Relaxed structures: R-3m Al4C3(0001) on Fd-3m MgAl2O4(111)

6 cells of Al4C3(0001) on 2 of MgAl2O4(111), with [10-10] along [1-10]; the film is strained by −1.2% and −1.2% in the plane and +0.4% along its normal. The learned potential PET-MAD placed the film on the substrate, for up to three pairs of terminations. DFT then relaxed up to 6 Å on each side of the interface, with the rest of the substrate held and the rest of the film rigid, and the same atoms of each slab alone.

The interface (104 Al, 54 C, 16 Mg and 64 O atoms), relaxed in r2SCAN+rVV10:
238
Lattice="-2.8502 4.9368 0 -8.5507 -4.9368 0 0 0 56" pbc="T T F"
Al -5.713 3.282 6.666
Mg -5.799 -3.348 7.045
Mg -2.748 1.707 7.119
O -2.879 -0.136 7.448
O -4.177 -2.411 7.466
O -4.407 2.514 7.454
O -7.181 -2.414 7.746
O -8.531 -0.075 7.749
O -9.865 -2.407 7.791
O -5.688 0.008 7.782
O -2.866 4.926 7.775
Al -8.509 -3.26 8.646
Al -9.927 -0.804 8.645
Al -7.168 -0.848 8.616
Al -4.369 -0.79 8.752
Al -1.313 -0.759 8.779
Al -5.72 1.55 8.754
O -2.849 -1.643 9.541
O -8.523 -1.63 9.724
O -4.382 0.762 9.824
O -7.317 -4.224 9.873
O -5.647 -1.461 9.886
O -1.308 0.702 9.88
O -6.938 0.78 9.888
O -2.896 3.453 9.88
Mg -5.743 -3.316 10.454
Mg -2.808 1.669 10.504
Al -8.542 -4.932 11.056
Al -5.72 -0.011 11.076
Mg -8.552 -1.647 11.617
Mg -2.849 -1.645 11.569
O -8.551 -3.468 12.298
O -10.129 -0.734 12.298
O -6.972 -0.734 12.298
O -4.429 -0.734 12.298
O -1.272 -0.734 12.298
O -5.7 1.469 12.298
O -5.7 -3.291 12.423
O -2.85 1.646 12.423
Al -7.126 -4.114 13.399
Al -5.7 -1.646 13.399
Al -7.126 0.823 13.399
Al -4.275 0.823 13.399
Al -1.425 0.823 13.399
Al -2.85 3.291 13.399
O -5.7 0 14.375
O 0 0 14.375
O -6.972 -2.557 14.5
O -4.429 -2.557 14.5
O -8.551 0.177 14.5
O -2.85 0.177 14.5
O -4.122 2.38 14.5
O -1.578 2.38 14.5
Mg -8.551 -1.646 15.145
Mg -2.85 -1.646 15.145
Al -5.7 -3.291 15.726
Al -2.85 1.646 15.726
Mg -5.7 0 16.308
Mg 0 0 16.308
O -6.972 -4.026 16.953
O -5.701 -1.823 16.953
O -7.279 0.911 16.953
O -4.122 0.911 16.953
O -1.578 0.911 16.953
O -2.85 3.114 16.953
O -8.551 -1.646 17.078
O -2.85 -1.646 17.078
Al -7.126 -2.468 18.053
Al -4.275 -2.468 18.053
Al -8.551 0 18.053
Al -2.85 0 18.053
Al -4.275 2.468 18.053
Al -1.425 2.468 18.053
O -5.7 -3.291 19.029
O -2.85 1.646 19.029
O -8.551 -3.114 19.155
O -9.823 -0.911 19.155
O -7.279 -0.911 19.155
O -4.122 -0.911 19.155
O -1.578 -0.911 19.155
O -5.7 1.822 19.155
Mg -5.703 -0.002 19.747
Mg -8.548 -4.934 19.894
Al -5.667 3.306 20.348
Al -8.585 -1.662 20.388
Mg -5.73 -3.286 20.925
Mg -2.819 1.637 20.94
O -6.968 2.537 21.529
O -7.301 -2.394 21.596
O -8.605 -0.152 21.605
O -2.818 -0.178 21.601
O -4.371 2.568 21.61
O -9.843 -2.397 21.687
O -5.704 -0.019 21.685
O -8.553 -4.912 21.928
Al -7.182 -0.855 22.61
Al -4.217 -0.868 22.608
Al -5.691 1.672 22.587
Al -8.575 -3.251 22.879
Al -9.968 -0.798 22.853
Al -4.268 4.096 22.87
O -5.724 3.214 23.621
O -8.524 -1.567 23.674
O -5.661 -1.489 23.726
O -6.981 0.703 23.719
O -4.459 0.715 23.709
O -1.437 0.58 24.048
O -2.667 3.447 24.016
O -7.319 -3.945 24.054
Mg -2.958 1.639 24.258
Mg -8.443 1.676 24.351
Al -5.709 -0.023 24.695
Al -7.704 -3.389 25.948
Al -10.502 -1.524 25.965
Al -1.75 0.023 25.977
C -2.835 1.654 26.465
C -5.728 -3.282 26.551
C -8.618 -1.741 26.567
Al -4.661 -1.681 26.614
Al -7.733 -0.086 26.551
C -5.725 0.016 26.599
Al -4.732 1.773 26.559
C -2.798 -1.527 26.69
C -11.386 0.002 26.69
Al -2.713 1.644 28.407
Al -5.831 -3.3 28.502
Al -8.632 -1.776 28.479
Al -2.844 4.918 28.535
Al -2.781 -1.536 28.587
Al -5.726 0.03 28.588
C -4.786 -1.618 29.474
C -7.625 0.013 29.468
C -4.756 1.655 29.484
C -1.9 3.257 29.547
C -7.611 -3.299 29.562
C -1.892 0.027 29.573
Al -6.69 -1.647 30.512
Al -9.499 -0.022 30.51
Al -3.792 0.063 30.516
Al -0.962 1.631 30.536
Al -6.695 1.681 30.496
Al -3.765 3.261 30.515
C -6.66 -1.639 32.426
C -9.51 0.006 32.426
C -3.81 0.006 32.426
C -6.66 1.652 32.426
C -0.959 1.652 32.426
C -3.81 3.297 32.426
Al -7.61 -3.285 32.772
Al -4.759 -1.639 32.772
Al -7.609 0.006 32.772
Al -1.909 0.006 32.772
Al -4.759 1.652 32.772
Al -1.909 3.298 32.772
Al -6.661 -1.639 34.595
Al -9.511 0.006 34.595
Al -3.811 0.006 34.595
Al -6.661 1.652 34.595
Al -0.961 1.652 34.595
Al -3.811 3.297 34.595
C -7.611 -3.285 34.94
C -4.761 -1.639 34.94
C -7.611 0.006 34.94
C -1.911 0.006 34.94
C -4.761 1.652 34.94
C -1.911 3.297 34.94
Al -7.609 -3.285 36.853
Al -4.759 -1.639 36.853
Al -7.609 0.006 36.853
Al -1.909 0.006 36.853
Al -4.759 1.652 36.853
Al -1.908 3.297 36.853
C -6.659 -1.64 37.849
C -9.509 0.005 37.849
C -3.809 0.006 37.849
C -6.659 1.651 37.849
C -0.959 1.651 37.849
C -3.809 3.297 37.849
Al -5.709 -3.286 38.846
Al -8.559 -1.64 38.846
Al -2.859 -1.64 38.846
Al -5.709 0.005 38.846
Al -0.008 0.005 38.846
Al -2.859 1.651 38.846
C -5.71 -3.285 40.758
C -8.56 -1.639 40.758
C -2.86 -1.639 40.758
C -5.71 0.006 40.758
C -0.009 0.006 40.758
C -2.859 1.652 40.758
Al -6.659 -1.639 41.104
Al -9.51 0.006 41.104
Al -3.809 0.006 41.104
Al -6.659 1.652 41.104
Al -0.959 1.652 41.104
Al -3.809 3.298 41.104
Al -5.711 -3.285 42.927
Al -8.561 -1.639 42.927
Al -2.861 -1.639 42.927
Al -5.711 0.006 42.927
Al -0.011 0.006 42.927
Al -2.861 1.652 42.927
C -6.661 -1.639 43.272
C -9.511 0.006 43.272
C -3.811 0.006 43.272
C -6.661 1.652 43.272
C -0.961 1.652 43.272
C -3.811 3.297 43.272
Al -6.657 -1.644 45.181
Al -9.507 0.001 45.181
Al -3.807 0.001 45.181
Al -6.657 1.647 45.181
Al -0.956 1.647 45.181
Al -3.807 3.292 45.181
C -5.708 -3.29 46.164
C -8.559 -1.644 46.164
C -2.858 -1.644 46.164
C -5.708 0.001 46.164
C -0.008 0.001 46.164
C -2.858 1.647 46.164
Al -7.606 -3.29 47.178
Al -4.756 -1.644 47.178
Al -7.606 0.002 47.178
Al -1.906 0.002 47.178
Al -4.756 1.647 47.178
Al -1.906 3.293 47.178
C -7.609 -3.291 49.117
C -4.759 -1.646 49.117
C -7.609 0 49.117
C -1.909 0 49.117
C -4.759 1.645 49.117
C -1.909 3.291 49.117
Al -5.709 -3.29 49.373
Al -8.559 -1.645 49.373
Al -2.858 -1.645 49.373
Al -5.709 0.001 49.373
Al -0.008 0.001 49.373
Al -2.858 1.646 49.373

The strained slab of R-3m Al4C3(0001) alone (72 Al and 54 C atoms), relaxed in r2SCAN+rVV10:
126
Lattice="-2.8502 4.9368 0 -8.5507 -4.9368 0 0 0 38.4" pbc="T T F"
Al -7.602 -3.285 7.691
Al -10.452 -1.639 7.691
Al -4.751 -1.639 7.69
Al -7.602 0.006 7.691
Al -1.901 0.006 7.69
Al -4.751 1.652 7.69
C -8.552 -4.931 7.929
C -5.701 -3.285 7.929
C -8.552 -1.64 7.929
C -2.851 -1.64 7.929
C -5.702 0.006 7.929
C -2.851 1.652 7.929
Al -8.551 -4.93 9.866
Al -5.701 -3.285 9.866
Al -8.551 -1.639 9.866
Al -2.851 -1.639 9.866
Al -5.701 0.006 9.866
Al -2.851 1.652 9.866
C -7.601 -3.285 10.869
C -10.451 -1.639 10.869
C -4.751 -1.639 10.869
C -7.601 0.006 10.869
C -1.901 0.006 10.869
C -4.751 1.652 10.87
Al -9.501 -3.285 11.864
Al -6.651 -1.639 11.864
Al -9.501 0.007 11.864
Al -3.801 0.007 11.864
Al -6.651 1.652 11.864
Al -3.801 3.298 11.864
C -9.502 -3.284 13.777
C -6.651 -1.638 13.777
C -9.502 0.007 13.777
C -3.801 0.007 13.777
C -6.651 1.653 13.777
C -3.801 3.299 13.777
Al -7.601 -3.283 14.122
Al -10.451 -1.638 14.122
Al -4.751 -1.638 14.122
Al -7.601 0.008 14.122
Al -1.9 0.008 14.122
Al -4.751 1.653 14.122
Al -9.503 -3.284 15.945
Al -6.652 -1.638 15.945
Al -9.503 0.007 15.945
Al -3.802 0.007 15.945
Al -6.652 1.653 15.945
Al -3.802 3.299 15.945
C -7.603 -3.284 16.29
C -10.453 -1.638 16.29
C -4.752 -1.638 16.29
C -7.603 0.007 16.29
C -1.902 0.007 16.29
C -4.752 1.653 16.29
Al -7.6 -3.284 18.203
Al -10.451 -1.638 18.203
Al -4.75 -1.638 18.203
Al -7.6 0.007 18.203
Al -1.9 0.007 18.203
Al -4.75 1.653 18.203
C -9.501 -3.284 19.2
C -6.651 -1.639 19.2
C -9.501 0.007 19.2
C -3.8 0.007 19.2
C -6.651 1.652 19.2
C -3.8 3.298 19.2
Al -8.551 -4.93 20.196
Al -5.7 -3.284 20.196
Al -8.551 -1.639 20.196
Al -2.85 -1.639 20.196
Al -5.7 0.007 20.196
Al -2.85 1.652 20.196
C -8.551 -4.929 22.109
C -5.701 -3.284 22.109
C -8.551 -1.638 22.109
C -2.851 -1.638 22.109
C -5.701 0.007 22.109
C -2.851 1.653 22.109
Al -9.501 -3.283 22.454
Al -6.651 -1.638 22.454
Al -9.501 0.008 22.454
Al -3.8 0.008 22.454
Al -6.651 1.653 22.454
Al -3.8 3.299 22.454
Al -8.553 -4.929 24.278
Al -5.702 -3.284 24.278
Al -8.553 -1.638 24.278
Al -2.852 -1.638 24.278
Al -5.702 0.007 24.278
Al -2.852 1.653 24.278
C -9.503 -3.284 24.622
C -6.652 -1.638 24.622
C -9.503 0.007 24.622
C -3.802 0.007 24.622
C -6.652 1.653 24.622
C -3.802 3.299 24.622
Al -9.498 -3.289 26.532
Al -6.648 -1.643 26.532
Al -9.498 0.002 26.532
Al -3.798 0.003 26.532
Al -6.648 1.648 26.532
Al -3.798 3.294 26.532
C -8.55 -4.934 27.515
C -5.7 -3.288 27.515
C -8.55 -1.643 27.515
C -2.849 -1.643 27.515
C -5.7 0.003 27.515
C -2.849 1.648 27.515
Al -7.598 -3.288 28.528
Al -10.448 -1.643 28.528
Al -4.747 -1.643 28.528
Al -7.598 0.003 28.528
Al -1.897 0.003 28.528
Al -4.747 1.649 28.528
C -7.601 -3.29 30.468
C -4.75 -1.645 30.468
C -7.601 0.001 30.468
C -1.9 0.001 30.468
C -4.75 1.647 30.468
C -1.9 3.292 30.468
Al -8.55 -4.935 30.724
Al -5.7 -3.289 30.724
Al -8.55 -1.643 30.724
Al -2.85 -1.643 30.724
Al -5.7 0.002 30.724
Al -2.85 1.648 30.724
